Relaxed crystal structures

Ca3Bi2Te6 (R-3m), relaxed in r2SCAN+U:
{"group": "R-3m", "cell": {"a": 4.471, "c": 65.668}, "sites": [["Ca", "3a", 0, 0, 0], ["Ca", "6c", 0, 0, 0.2769], ["Bi", "6c", 0, 0, 0.4495], ["Te", "6c", 0, 0, 0.0848], ["Te", "6c", 0, 0, 0.1918], ["Te", "6c", 0, 0, 0.3616]]}

BaTe2O6 (Cmcm), relaxed in r2SCAN+U:
{"group": "Cmcm", "cell": {"a": 5.598, "b": 12.87, "c": 7.363}, "sites": [["Ba", "4c", 0, 0.2796, 0.25], ["Te", "4a", 0, 0, 0], ["Te", "4c", 0, 0.5852, 0.25], ["O", "4c", 0, 0.7272, 0.25], ["O", "4c", 0, 0.953, 0.25], ["O", "16h", 0.2362, 0.1051, 0.0449]]}

MgBeTe2 (I-42d), relaxed in r2SCAN+U:
{"group": "I-42d", "cell": {"a": 6.147, "c": 11.752}, "sites": [["Mg", "4a", 0, 0, 0], ["Be", "4b", 0, 0, 0.5], ["Te", "8d", 0.2937, 0.25, 0.125]]}

LaYO3 (Pnma), relaxed in r2SCAN+U:
{"group": "Pnma", "cell": {"a": 6.089, "b": 8.526, "c": 5.884}, "sites": [["La", "4c", 0.049, 0.25, 0.4843], ["Y", "4a", 0, 0, 0], ["O", "4c", 0.4405, 0.25, 0.6296], ["O", "8d", 0.1937, 0.569, 0.692]]}

HfSiO4 (I41/amd), relaxed in r2SCAN+U:
{"group": "I4_1/amd", "origin": 2, "cell": {"a": 6.582, "c": 5.971}, "sites": [["Hf", "4a", 0, 0.75, 0.125], ["Si", "4b", 0, 0.25, 0.375], ["O", "16h", 0, 0.0654, 0.1949]]}

PrYO3 (Pnma), relaxed in r2SCAN+U:
{"group": "Pnma", "cell": {"a": 6.075, "b": 8.515, "c": 5.825}, "sites": [["Pr", "4c", 0.0544, 0.25, 0.48], ["Y", "4a", 0, 0, 0], ["O", "4c", 0.4373, 0.25, 0.6345], ["O", "8d", 0.1957, 0.5723, 0.6935]]}
